Relaxed structures from a DFT study of Cr on Mo's site beside a vacancy of Se in free-standing monolayer 2H-MoSe2

They can include metastable forms and reference structures, such as a clean host or a free molecule. Learned potentials proposed many of the starting structures, and made any amorphous part.

A slab (CrMo35Se71, charge +2, net moment 2 μB), relaxed in r2SCAN+rVV10:
107
Lattice="19.822 0 0 -9.911 17.1663 0 0 0 19" pbc="T T F"
Se 3.317 1.933 7.833
Se 16.503 1.933 7.834
Se -1.688 4.797 7.839
Se 1.686 4.796 7.839
Se -8.212 16.16 7.77
Se 8.21 16.161 7.771
Se 6.617 1.923 7.883
Se 9.91 1.915 7.897
Se 13.204 1.923 7.884
Se 4.965 4.778 7.903
Se 8.261 4.777 7.906
Se 11.56 4.777 7.906
Se 14.855 4.778 7.903
Se -3.314 7.634 7.9
Se -0.001 7.62 7.902
Se 3.313 7.634 7.9
Se 6.612 7.631 7.906
Se 9.91 7.626 7.907
Se 13.208 7.631 7.907
Se -4.953 10.479 7.898
Se -1.654 10.484 7.898
Se 1.652 10.484 7.898
Se 4.952 10.479 7.898
Se 8.254 10.476 7.894
Se 11.566 10.475 7.894
Se -6.593 13.322 7.869
Se -3.296 13.344 7.885
Se -0.001 13.346 7.893
Se 3.294 13.344 7.886
Se 6.591 13.322 7.869
Se 9.91 13.314 7.854
Se -4.933 16.208 7.863
Se -1.648 16.216 7.888
Se 1.646 16.216 7.888
Se 4.932 16.208 7.864
Se -0.001 1.837 8.084
Cr 9.91 16.9 9.32
Mo 3.295 0.015 9.48
Mo 6.603 0.014 9.537
Mo 13.217 0.014 9.537
Mo 16.525 0.015 9.48
Mo -1.693 2.944 9.48
Mo 1.691 2.944 9.48
Mo 4.951 2.856 9.544
Mo 14.87 2.856 9.545
Mo -0.001 5.668 9.531
Mo 9.91 11.438 9.544
Mo -4.958 14.303 9.53
Mo -1.653 14.307 9.548
Mo 1.652 14.307 9.548
Mo 4.957 14.303 9.531
Mo 8.261 14.301 9.496
Mo 11.56 14.301 9.496
Mo 9.91 0.004 9.552
Mo 8.259 2.865 9.558
Mo 11.562 2.865 9.559
Mo -3.299 5.723 9.561
Mo 3.298 5.723 9.561
Mo 6.608 5.727 9.567
Mo 9.91 5.723 9.569
Mo 13.212 5.727 9.568
Mo -1.657 8.575 9.557
Mo 1.656 8.575 9.557
Mo 4.958 8.58 9.565
Mo 8.263 8.583 9.566
Mo 11.558 8.583 9.567
Mo 14.863 8.58 9.566
Mo -3.307 11.443 9.555
Mo -0.001 11.438 9.555
Mo 3.305 11.443 9.555
Mo 6.605 11.438 9.551
Mo 13.216 11.438 9.551
Se -8.32 16.286 11.088
Se 8.32 16.286 11.088
Se 3.238 1.912 11.162
Se 6.599 1.907 11.209
Se 9.91 1.905 11.217
Se 13.221 1.907 11.21
Se 16.583 1.912 11.163
Se -1.636 4.743 11.211
Se 1.635 4.742 11.211
Se 4.954 4.761 11.211
Se 8.258 4.767 11.226
Se 11.562 4.767 11.227
Se 14.867 4.761 11.212
Se -3.304 7.629 11.223
Se -0.001 7.595 11.198
Se 3.302 7.629 11.222
Se 6.61 7.633 11.229
Se 9.91 7.63 11.23
Se 13.21 7.633 11.229
Se -4.958 10.495 11.219
Se -1.654 10.487 11.215
Se 1.652 10.487 11.215
Se 4.956 10.495 11.219
Se 8.26 10.499 11.216
Se 11.561 10.499 11.216
Se -6.624 13.369 11.186
Se -3.312 13.36 11.205
Se -0.001 13.353 11.209
Se 3.31 13.36 11.205
Se 6.623 13.369 11.187
Se 9.91 13.371 11.175
Se -4.982 16.228 11.168
Se -1.662 16.218 11.204
Se 1.66 16.218 11.204
Se 4.98 16.228 11.169

A slab (CrMo35Se71, charge +2, net moment 4 μB), relaxed in r2SCAN+rVV10:
107
Lattice="19.822 0 0 -9.911 17.1663 0 0 0 19" pbc="T T F"
Se 3.308 1.925 7.835
Se 16.514 1.927 7.835
Se -1.681 4.806 7.819
Se 1.68 4.808 7.817
Se 9.91 13.311 7.848
Se -8.208 16.162 7.77
Se 8.206 16.162 7.768
Se 6.613 1.923 7.883
Se 9.91 1.918 7.896
Se 13.208 1.924 7.884
Se 4.962 4.779 7.897
Se 8.261 4.775 7.908
Se 11.559 4.775 7.909
Se 14.858 4.779 7.897
Se -3.316 7.634 7.897
Se -0.001 7.634 7.894
Se 3.314 7.635 7.897
Se 6.611 7.628 7.905
Se 9.91 7.624 7.906
Se 13.209 7.628 7.905
Se -4.954 10.48 7.895
Se -1.654 10.49 7.895
Se 1.652 10.49 7.895
Se 4.952 10.48 7.895
Se 8.255 10.471 7.894
Se 11.565 10.471 7.894
Se -6.594 13.32 7.868
Se -3.298 13.344 7.886
Se 3.296 13.345 7.886
Se 6.592 13.32 7.869
Se -0.001 13.35 7.891
Se -4.928 16.206 7.858
Se -1.646 16.217 7.89
Se 1.645 16.217 7.891
Se 4.927 16.207 7.859
Se -0.001 1.839 8.047
Cr 9.908 16.897 9.312
Mo 3.305 0.001 9.48
Mo 6.6 0.015 9.536
Mo 13.22 0.015 9.537
Mo 16.518 0.003 9.48
Mo 4.943 2.858 9.538
Mo 14.878 2.857 9.539
Mo -1.671 2.971 9.466
Mo 1.67 2.974 9.464
Mo -0.001 5.676 9.518
Mo 6.604 11.435 9.549
Mo 9.91 11.438 9.542
Mo 13.216 11.435 9.549
Mo -4.96 14.307 9.53
Mo -1.654 14.306 9.548
Mo 1.652 14.306 9.549
Mo 4.959 14.307 9.53
Mo 8.266 14.299 9.492
Mo 11.554 14.298 9.492
Mo 9.91 0.011 9.553
Mo 8.257 2.862 9.559
Mo 11.563 2.861 9.559
Mo -3.291 5.716 9.553
Mo 3.289 5.716 9.552
Mo 6.603 5.724 9.566
Mo 9.91 5.725 9.571
Mo 13.217 5.725 9.566
Mo -1.659 8.58 9.552
Mo 1.656 8.579 9.551
Mo 4.958 8.581 9.563
Mo 8.261 8.578 9.566
Mo 11.559 8.578 9.566
Mo 14.862 8.581 9.563
Mo -3.307 11.443 9.554
Mo -0.001 11.443 9.553
Mo 3.305 11.443 9.554
Se 3.219 1.915 11.147
Se 16.602 1.915 11.148
Se -8.323 16.287 11.083
Se 8.322 16.287 11.085
Se 6.589 1.909 11.207
Se 9.91 1.908 11.221
Se 13.231 1.909 11.208
Se -1.62 4.747 11.211
Se 1.618 4.747 11.213
Se 4.944 4.761 11.208
Se 8.256 4.766 11.225
Se 11.564 4.766 11.225
Se 14.875 4.761 11.208
Se -3.301 7.625 11.215
Se -0.001 7.603 11.189
Se 3.3 7.625 11.215
Se 6.607 7.631 11.228
Se 9.91 7.63 11.232
Se 13.213 7.631 11.228
Se -4.958 10.495 11.218
Se -1.653 10.489 11.212
Se 1.651 10.488 11.212
Se 4.956 10.495 11.218
Se 8.26 10.496 11.214
Se 11.56 10.496 11.214
Se -6.627 13.368 11.183
Se -3.315 13.36 11.204
Se -0.001 13.355 11.21
Se 3.313 13.36 11.204
Se 6.626 13.368 11.183
Se 9.91 13.368 11.173
Se -4.977 16.225 11.173
Se -1.661 16.219 11.203
Se 1.66 16.219 11.203
Se 4.977 16.226 11.173

A slab (CrMo35Se71, charge +2, net moment 6 μB), relaxed in r2SCAN+rVV10:
107
Lattice="19.822 0 0 -9.911 17.1663 0 0 0 19" pbc="T T F"
Se 3.332 1.899 7.826
Se 16.488 1.899 7.825
Se -1.672 4.828 7.814
Se 1.671 4.828 7.814
Se 9.91 13.323 7.846
Se -8.175 16.149 7.774
Se 8.174 16.149 7.774
Se -4.904 16.193 7.848
Se 4.902 16.193 7.848
Se 6.619 1.918 7.872
Se 9.91 1.916 7.888
Se 13.202 1.918 7.872
Se 4.962 4.784 7.888
Se 8.263 4.776 7.898
Se 11.557 4.776 7.898
Se 14.859 4.784 7.887
Se -3.315 7.642 7.898
Se -0.001 7.647 7.898
Se 3.314 7.641 7.898
Se 6.607 7.632 7.9
Se 9.91 7.631 7.904
Se 13.214 7.632 7.9
Se -4.952 10.485 7.898
Se -1.649 10.491 7.898
Se 1.648 10.491 7.898
Se 4.95 10.484 7.898
Se 8.258 10.476 7.897
Se 11.563 10.477 7.897
Se -6.584 13.315 7.87
Se -3.293 13.337 7.888
Se -0.001 13.349 7.894
Se 3.292 13.337 7.888
Se 6.583 13.315 7.87
Se -1.639 16.21 7.884
Se 1.637 16.21 7.884
Se -0.001 1.83 8.058
Cr 9.91 16.868 9.308
Mo -1.7 2.976 9.441
Mo 1.699 2.976 9.442
Mo 6.614 0.007 9.531
Mo 9.91 0.009 9.547
Mo 13.206 0.007 9.531
Mo 4.955 2.862 9.525
Mo 8.255 2.861 9.549
Mo 11.565 2.861 9.549
Mo 14.865 2.862 9.525
Mo -3.289 5.722 9.547
Mo -0.001 5.704 9.528
Mo 3.288 5.722 9.548
Mo 9.91 11.454 9.545
Mo -4.949 14.308 9.532
Mo 1.652 14.304 9.55
Mo 4.948 14.308 9.532
Mo 8.255 14.283 9.496
Mo 11.565 14.283 9.496
Mo -6.563 17.148 9.478
Mo 6.562 17.148 9.478
Mo 6.609 5.726 9.557
Mo 9.91 5.727 9.562
Mo 13.212 5.726 9.557
Mo -1.661 8.585 9.557
Mo 1.66 8.585 9.557
Mo 4.958 8.586 9.564
Mo 8.255 8.579 9.564
Mo 11.566 8.579 9.564
Mo 14.862 8.586 9.563
Mo -3.301 11.44 9.559
Mo -0.001 11.447 9.56
Mo 3.3 11.44 9.559
Mo 6.606 11.434 9.553
Mo 13.215 11.434 9.552
Mo -1.653 14.304 9.55
Se 3.24 1.909 11.136
Se 16.581 1.909 11.136
Se -8.292 16.282 11.077
Se 8.29 16.282 11.077
Se 6.593 1.909 11.198
Se 9.91 1.912 11.211
Se 13.228 1.909 11.198
Se -1.627 4.745 11.208
Se 1.626 4.745 11.208
Se 4.946 4.76 11.197
Se 8.258 4.764 11.217
Se 11.563 4.764 11.217
Se 14.875 4.76 11.197
Se -3.306 7.622 11.217
Se -0.001 7.615 11.199
Se 3.304 7.622 11.217
Se 6.605 7.626 11.226
Se 9.91 7.631 11.225
Se 13.216 7.626 11.226
Se -4.957 10.496 11.222
Se -1.65 10.489 11.221
Se 1.649 10.489 11.221
Se 4.956 10.496 11.222
Se 8.264 10.496 11.214
Se 11.557 10.496 11.214
Se -6.617 13.364 11.188
Se -3.31 13.356 11.208
Se -0.001 13.359 11.214
Se 3.308 13.356 11.208
Se 6.615 13.364 11.188
Se 9.91 13.38 11.182
Se -4.952 16.22 11.18
Se -1.654 16.219 11.203
Se 1.653 16.219 11.203
Se 4.95 16.22 11.18

A slab (CrMo35Se71, net moment 2 μB), relaxed in r2SCAN+rVV10:
107
Lattice="19.822 0 0 -9.911 17.1663 0 0 0 19" pbc="T T F"
Se 3.318 1.934 7.831
Se 16.503 1.934 7.832
Se -1.676 4.778 7.828
Se 1.675 4.778 7.828
Se -8.222 16.165 7.775
Se 8.221 16.166 7.776
Se 6.615 1.918 7.886
Se 9.911 1.914 7.905
Se 13.207 1.918 7.887
Se 4.962 4.777 7.898
Se 8.261 4.774 7.91
Se 11.561 4.774 7.911
Se 14.859 4.777 7.899
Se -3.31 7.629 7.894
Se 0 7.628 7.884
Se 3.309 7.629 7.894
Se 6.609 7.63 7.907
Se 9.911 7.628 7.913
Se 13.212 7.629 7.907
Se -4.952 10.481 7.899
Se -1.652 10.487 7.892
Se 1.651 10.487 7.892
Se 4.952 10.481 7.899
Se 8.256 10.481 7.897
Se 11.565 10.48 7.897
Se -6.588 13.326 7.864
Se -3.296 13.345 7.886
Se 0 13.349 7.893
Se 3.296 13.345 7.887
Se 6.588 13.326 7.864
Se 9.91 13.331 7.863
Se -4.938 16.21 7.862
Se -1.646 16.215 7.889
Se 1.646 16.215 7.89
Se 4.937 16.21 7.863
Se -0.001 1.808 7.997
Cr 9.911 16.94 9.324
Mo 3.295 0.025 9.474
Mo 6.605 0.006 9.536
Mo 13.216 0.006 9.537
Mo 16.526 0.025 9.476
Mo -1.65 2.908 9.454
Mo 1.649 2.909 9.453
Mo 4.948 2.86 9.535
Mo 14.873 2.86 9.537
Mo -3.287 5.716 9.547
Mo 0 5.681 9.509
Mo 3.286 5.716 9.546
Mo -1.655 8.576 9.546
Mo 1.654 8.576 9.546
Mo -6.605 11.444 9.548
Mo 0 11.439 9.55
Mo 6.604 11.444 9.549
Mo 9.911 11.444 9.542
Mo -8.243 14.303 9.494
Mo -4.959 14.304 9.528
Mo -1.653 14.306 9.547
Mo 1.653 14.307 9.547
Mo 4.959 14.304 9.529
Mo 8.242 14.304 9.495
Mo 9.911 0.001 9.553
Mo 8.254 2.863 9.56
Mo 11.567 2.863 9.561
Mo 6.605 5.726 9.564
Mo 9.911 5.723 9.571
Mo 13.216 5.726 9.565
Mo -4.953 8.578 9.561
Mo 4.952 8.578 9.56
Mo 8.257 8.585 9.565
Mo 11.564 8.585 9.566
Mo -3.301 11.442 9.551
Mo 3.301 11.442 9.551
Se 3.221 1.917 11.148
Se 16.6 1.916 11.149
Se -8.329 16.292 11.079
Se 8.329 16.293 11.079
Se 6.588 1.903 11.204
Se 9.91 1.905 11.215
Se 13.233 1.903 11.205
Se -1.611 4.719 11.186
Se 1.611 4.719 11.185
Se 4.94 4.759 11.203
Se 8.253 4.766 11.224
Se 11.567 4.766 11.224
Se 14.881 4.759 11.204
Se -3.293 7.617 11.21
Se 0 7.593 11.181
Se 3.293 7.617 11.21
Se 6.602 7.632 11.223
Se 9.911 7.634 11.225
Se 13.219 7.632 11.224
Se -4.954 10.495 11.211
Se -1.65 10.483 11.206
Se 1.65 10.483 11.206
Se 4.953 10.494 11.211
Se 8.26 10.504 11.211
Se 11.561 10.505 11.211
Se -6.619 13.373 11.187
Se -3.313 13.359 11.199
Se 0 13.352 11.204
Se 3.312 13.359 11.199
Se 6.619 13.373 11.188
Se 9.911 13.386 11.162
Se -4.991 16.231 11.163
Se -1.662 16.215 11.203
Se 1.661 16.215 11.203
Se 4.99 16.231 11.165

A slab (CrMo35Se71, net moment 4 μB), relaxed in r2SCAN+rVV10:
107
Lattice="19.822 0 0 -9.911 17.1663 0 0 0 19" pbc="T T F"
Se 3.341 1.918 7.829
Se 16.487 1.903 7.836
Se -1.67 4.815 7.829
Se 1.668 4.8 7.836
Se -8.197 16.161 7.763
Se 8.197 16.167 7.791
Se 6.624 1.915 7.888
Se 9.91 1.912 7.907
Se 13.199 1.917 7.889
Se 4.963 4.78 7.903
Se 8.262 4.776 7.916
Se 11.56 4.776 7.918
Se 14.859 4.78 7.903
Se -3.31 7.637 7.914
Se 0.001 7.638 7.906
Se 3.309 7.638 7.906
Se 6.609 7.633 7.918
Se 9.911 7.63 7.923
Se 13.212 7.633 7.92
Se -4.952 10.484 7.916
Se -1.651 10.489 7.913
Se 1.651 10.49 7.911
Se 4.951 10.483 7.912
Se 8.255 10.481 7.912
Se 11.566 10.481 7.913
Se -6.59 13.327 7.883
Se -3.294 13.341 7.902
Se 0 13.345 7.908
Se 3.293 13.339 7.901
Se 6.592 13.326 7.883
Se 9.913 13.324 7.866
Se -4.923 16.201 7.864
Se -1.642 16.209 7.898
Se 1.639 16.209 7.899
Se 4.909 16.192 7.858
Se -0.002 1.808 8.031
Cr 9.948 16.888 9.321
Mo -1.683 2.949 9.441
Mo 1.696 2.915 9.448
Mo 3.322 0.01 9.482
Mo 6.612 0.003 9.542
Mo 13.211 0.004 9.542
Mo 4.959 2.855 9.535
Mo 14.864 2.859 9.536
Mo 0 5.698 9.533
Mo -8.259 14.302 9.505
Mo -4.953 14.307 9.542
Mo 4.95 14.307 9.542
Mo 8.262 14.303 9.507
Mo 6.568 17.15 9.485
Mo 9.91 0.002 9.56
Mo 8.258 2.862 9.564
Mo 11.563 2.861 9.565
Mo -3.29 5.716 9.558
Mo 3.287 5.723 9.552
Mo 6.607 5.726 9.57
Mo 9.91 5.724 9.578
Mo 13.217 5.725 9.573
Mo -4.956 8.582 9.578
Mo -1.653 8.582 9.568
Mo 1.656 8.582 9.565
Mo 4.953 8.581 9.574
Mo 8.259 8.585 9.578
Mo 11.562 8.583 9.579
Mo -6.604 11.443 9.565
Mo -3.301 11.443 9.57
Mo 0 11.442 9.57
Mo 3.303 11.442 9.569
Mo 6.603 11.441 9.564
Mo 9.91 11.448 9.557
Mo -1.65 14.305 9.561
Mo 1.65 14.304 9.561
Se 16.589 1.908 11.141
Se -8.316 16.301 11.098
Se 8.306 16.306 11.082
Se 3.242 1.914 11.156
Se 6.593 1.904 11.208
Se 9.909 1.906 11.222
Se 13.229 1.906 11.208
Se -1.618 4.728 11.206
Se 1.627 4.719 11.194
Se 4.941 4.755 11.203
Se 8.253 4.765 11.229
Se 11.566 4.764 11.229
Se 14.88 4.754 11.21
Se -3.297 7.617 11.225
Se 0.003 7.604 11.205
Se 3.297 7.616 11.224
Se 6.604 7.628 11.234
Se 9.91 7.631 11.237
Se 13.216 7.629 11.237
Se -4.956 10.497 11.23
Se -1.651 10.487 11.229
Se 1.652 10.486 11.226
Se 4.955 10.493 11.229
Se 8.26 10.502 11.225
Se 11.56 10.503 11.225
Se -6.623 13.379 11.197
Se -3.311 13.361 11.216
Se 0 13.354 11.222
Se 3.31 13.358 11.216
Se 6.624 13.375 11.196
Se 9.915 13.384 11.185
Se -4.975 16.229 11.179
Se -1.659 16.217 11.213
Se 1.656 16.217 11.212
Se 4.96 16.219 11.187

A slab (CrMo35Se71, net moment 6 μB), relaxed in r2SCAN+rVV10:
107
Lattice="19.822 0 0 -9.911 17.1663 0 0 0 19" pbc="T T F"
Se 3.321 1.883 7.846
Se 16.448 1.909 7.833
Se 1.66 4.818 7.849
Se -1.668 4.867 7.807
Se -8.129 16.12 7.765
Se 8.195 16.185 7.814
Se 6.615 1.913 7.893
Se 9.903 1.91 7.908
Se 13.182 1.913 7.897
Se 4.95 4.775 7.908
Se 8.253 4.773 7.915
Se 11.55 4.773 7.912
Se 14.851 4.79 7.9
Se 0.004 7.647 7.915
Se 3.308 7.637 7.917
Se 6.603 7.63 7.918
Se 9.904 7.628 7.916
Se 13.207 7.634 7.911
Se -3.314 7.662 7.897
Se -4.945 10.483 7.905
Se -1.643 10.495 7.909
Se 1.656 10.493 7.916
Se 4.953 10.486 7.918
Se 8.252 10.481 7.912
Se 11.565 10.477 7.906
Se -6.569 13.301 7.877
Se -3.28 13.336 7.899
Se 0.007 13.347 7.91
Se 3.297 13.342 7.91
Se 6.597 13.333 7.893
Se 9.91 13.323 7.87
Se -4.888 16.182 7.865
Se -1.635 16.208 7.902
Se 1.64 16.21 7.905
Se 4.906 16.195 7.873
Se -0.044 1.809 8.172
Cr 9.992 16.792 9.332
Mo 6.619 0 9.548
Mo 16.447 0.013 9.51
Mo 4.947 2.849 9.543
Mo 1.7 2.95 9.466
Mo 14.845 2.863 9.54
Mo 18.014 3.022 9.463
Mo -0.01 5.713 9.545
Mo -3.302 5.755 9.542
Mo -8.232 14.267 9.505
Mo -4.937 14.291 9.543
Mo 8.266 14.299 9.519
Mo -6.55 17.126 9.493
Mo 9.909 0.003 9.566
Mo 13.201 0.001 9.556
Mo 8.252 2.859 9.565
Mo 11.549 2.863 9.567
Mo 3.288 5.721 9.566
Mo 6.598 5.722 9.572
Mo 9.903 5.723 9.573
Mo 13.205 5.729 9.564
Mo -4.958 8.589 9.567
Mo -1.658 8.593 9.565
Mo 1.657 8.589 9.573
Mo 4.955 8.583 9.579
Mo 8.255 8.581 9.575
Mo 11.557 8.582 9.571
Mo -6.595 11.428 9.56
Mo -3.297 11.44 9.567
Mo 0.004 11.445 9.573
Mo 3.304 11.443 9.575
Mo 6.604 11.445 9.569
Mo 9.913 11.442 9.555
Mo -1.645 14.302 9.564
Mo 1.651 14.306 9.568
Mo 4.955 14.308 9.553
Se -8.254 16.24 11.108
Se 8.317 16.325 11.094
Se 3.24 1.885 11.158
Se 6.59 1.905 11.212
Se 9.902 1.908 11.226
Se 13.212 1.912 11.215
Se 16.54 1.898 11.182
Se 1.616 4.736 11.219
Se -1.659 4.773 11.224
Se 4.938 4.751 11.212
Se 8.25 4.765 11.228
Se 11.559 4.77 11.226
Se 14.871 4.773 11.199
Se -3.307 7.637 11.222
Se -0.004 7.621 11.211
Se 3.3 7.622 11.231
Se 6.605 7.626 11.235
Se 9.908 7.63 11.232
Se 13.211 7.631 11.226
Se -4.951 10.49 11.227
Se -1.649 10.491 11.229
Se 1.653 10.492 11.235
Se 4.958 10.496 11.234
Se 8.263 10.498 11.224
Se 11.562 10.494 11.22
Se -6.602 13.347 11.2
Se -3.299 13.349 11.218
Se 0.003 13.354 11.228
Se 3.311 13.358 11.222
Se 6.629 13.378 11.206
Se 9.919 13.372 11.187
Se -4.94 16.202 11.193
Se -1.652 16.214 11.219
Se 1.651 16.216 11.223
Se 4.952 16.215 11.206

A slab (CrMo35Se71, charge +1, net moment 3 μB), relaxed in r2SCAN+rVV10:
107
Lattice="19.822 0 0 -9.911 17.1663 0 0 0 19" pbc="T T F"
Se 3.318 1.937 7.849
Se 16.499 1.912 7.839
Se -1.674 4.816 7.818
Se 1.681 4.785 7.848
Se -8.207 16.16 7.761
Se 8.212 16.167 7.798
Se 6.616 1.921 7.894
Se 9.908 1.915 7.91
Se 13.202 1.919 7.89
Se 4.964 4.779 7.912
Se 8.261 4.776 7.919
Se 11.56 4.775 7.918
Se 14.858 4.778 7.903
Se -3.313 7.637 7.908
Se 0.003 7.632 7.904
Se 3.312 7.631 7.909
Se 6.611 7.629 7.919
Se 9.911 7.626 7.921
Se 13.211 7.631 7.916
Se -4.954 10.483 7.91
Se -1.653 10.49 7.906
Se 1.652 10.488 7.908
Se 4.952 10.479 7.91
Se 8.256 10.475 7.908
Se 11.566 10.475 7.907
Se -6.594 13.325 7.88
Se -3.298 13.345 7.898
Se -0.002 13.348 7.905
Se 3.295 13.342 7.898
Se 6.593 13.322 7.88
Se 9.913 13.317 7.863
Se -4.935 16.211 7.873
Se -1.648 16.215 7.899
Se 1.642 16.214 7.9
Se 4.92 16.198 7.863
Se -0.005 1.822 8.036
Cr 9.962 16.91 9.325
Mo -1.67 2.97 9.447
Mo 3.288 0.016 9.485
Mo 6.604 0.01 9.547
Mo 13.217 0.009 9.544
Mo 1.663 2.921 9.48
Mo 14.871 2.858 9.539
Mo -0.001 5.681 9.529
Mo -4.961 14.307 9.54
Mo 4.957 14.306 9.54
Mo 8.264 14.297 9.505
Mo 11.558 14.304 9.504
Mo 6.588 17.158 9.487
Mo 9.908 0.004 9.562
Mo 4.954 2.86 9.551
Mo 8.256 2.864 9.57
Mo 11.565 2.861 9.567
Mo -3.288 5.715 9.556
Mo 3.291 5.72 9.566
Mo 6.608 5.726 9.578
Mo 9.911 5.723 9.58
Mo 13.218 5.726 9.573
Mo -1.656 8.58 9.561
Mo 1.658 8.578 9.563
Mo 4.956 8.578 9.575
Mo 8.26 8.582 9.578
Mo 11.563 8.581 9.577
Mo 14.864 8.58 9.573
Mo -3.305 11.444 9.565
Mo -0.001 11.441 9.565
Mo 3.304 11.442 9.565
Mo 6.605 11.438 9.562
Mo 9.912 11.442 9.555
Mo 13.214 11.441 9.562
Mo -1.655 14.308 9.559
Mo 1.652 14.306 9.559
Se 16.606 1.916 11.145
Se -8.324 16.293 11.108
Se 8.322 16.296 11.077
Se 3.233 1.915 11.162
Se 6.595 1.904 11.219
Se 9.911 1.907 11.226
Se 13.232 1.907 11.212
Se -1.618 4.737 11.214
Se 1.621 4.732 11.206
Se 4.948 4.76 11.219
Se 8.258 4.766 11.236
Se 11.568 4.765 11.232
Se 14.88 4.756 11.211
Se -3.299 7.619 11.222
Se 0.001 7.599 11.199
Se 3.298 7.623 11.229
Se 6.607 7.631 11.239
Se 9.912 7.63 11.239
Se 13.216 7.629 11.237
Se -4.957 10.496 11.226
Se -1.653 10.486 11.223
Se 1.651 10.487 11.223
Se 4.956 10.494 11.228
Se 8.261 10.499 11.225
Se 11.561 10.498 11.225
Se -6.627 13.374 11.195
Se -3.315 13.361 11.213
Se -0.002 13.354 11.218
Se 3.311 13.358 11.213
Se 6.625 13.37 11.196
Se 9.915 13.375 11.184
Se -4.989 16.233 11.176
Se -1.663 16.218 11.214
Se 1.659 16.218 11.212
Se 4.969 16.222 11.185

A slab (CrMo35Se71, charge +1, net moment 1 μB), relaxed in r2SCAN+rVV10:
107
Lattice="19.822 0 0 -9.911 17.1663 0 0 0 19" pbc="T T F"
Se 3.323 1.928 7.829
Se 16.498 1.927 7.829
Se -1.684 4.792 7.839
Se 1.683 4.791 7.84
Se -8.215 16.159 7.775
Se 8.215 16.159 7.776
Se 6.616 1.921 7.881
Se 9.911 1.915 7.895
Se 13.205 1.921 7.881
Se 4.964 4.78 7.899
Se 8.262 4.777 7.903
Se 11.559 4.777 7.903
Se 14.857 4.78 7.898
Se -3.313 7.632 7.899
Se 0 7.621 7.899
Se 3.312 7.632 7.899
Se 6.611 7.631 7.905
Se 9.911 7.63 7.908
Se 13.21 7.631 7.905
Se -4.954 10.481 7.899
Se -1.652 10.482 7.897
Se 1.651 10.482 7.897
Se 4.953 10.481 7.899
Se 8.257 10.479 7.895
Se 11.564 10.479 7.895
Se -6.59 13.322 7.865
Se -3.297 13.341 7.885
Se 0 13.345 7.892
Se 3.296 13.341 7.886
Se 6.59 13.322 7.866
Se 9.911 13.325 7.86
Se -4.933 16.206 7.86
Se -1.646 16.213 7.885
Se 1.645 16.213 7.885
Se 4.932 16.205 7.86
Se -0.001 1.833 8.065
Cr 9.912 16.92 9.328
Mo 3.3 0.015 9.476
Mo 6.606 0.009 9.532
Mo 9.911 0.004 9.547
Mo 13.215 0.009 9.532
Mo 16.52 0.014 9.476
Mo -1.689 2.928 9.472
Mo 1.689 2.927 9.472
Mo 4.953 2.86 9.538
Mo 14.868 2.86 9.538
Mo 0 5.676 9.529
Mo -6.607 11.441 9.55
Mo 6.606 11.441 9.55
Mo 9.911 11.443 9.543
Mo -8.248 14.3 9.497
Mo -4.959 14.302 9.528
Mo -1.654 14.306 9.545
Mo 1.653 14.306 9.545
Mo 4.959 14.302 9.528
Mo 8.248 14.299 9.497
Mo 8.257 2.865 9.554
Mo 11.564 2.865 9.554
Mo -3.297 5.722 9.557
Mo 3.297 5.722 9.557
Mo 6.609 5.726 9.563
Mo 9.911 5.724 9.565
Mo 13.212 5.726 9.563
Mo -1.657 8.573 9.555
Mo 1.656 8.573 9.555
Mo 4.957 8.58 9.563
Mo 8.259 8.584 9.564
Mo 11.562 8.584 9.564
Mo 14.864 8.58 9.563
Mo -3.303 11.44 9.553
Mo 0 11.438 9.553
Mo 3.302 11.44 9.553
Se -8.316 16.285 11.086
Se 8.316 16.285 11.086
Se 3.246 1.908 11.155
Se 6.598 1.905 11.202
Se 9.911 1.906 11.21
Se 13.223 1.905 11.202
Se 16.576 1.908 11.155
Se -1.634 4.734 11.202
Se 1.633 4.733 11.201
Se 4.953 4.761 11.207
Se 8.258 4.766 11.221
Se 11.563 4.766 11.221
Se 14.868 4.761 11.207
Se -3.303 7.625 11.219
Se 0 7.596 11.196
Se 3.302 7.625 11.219
Se 6.608 7.632 11.225
Se 9.911 7.632 11.224
Se 13.213 7.632 11.225
Se -4.957 10.495 11.215
Se -1.652 10.485 11.212
Se 1.651 10.485 11.212
Se 4.956 10.495 11.215
Se 8.262 10.501 11.213
Se 11.56 10.501 11.213
Se -6.62 13.368 11.188
Se -3.312 13.359 11.2
Se 0 13.353 11.204
Se 3.311 13.359 11.2
Se 6.619 13.368 11.188
Se 9.911 13.38 11.17
Se -4.981 16.228 11.164
Se -1.66 16.217 11.199
Se 1.659 16.217 11.199
Se 4.98 16.227 11.164
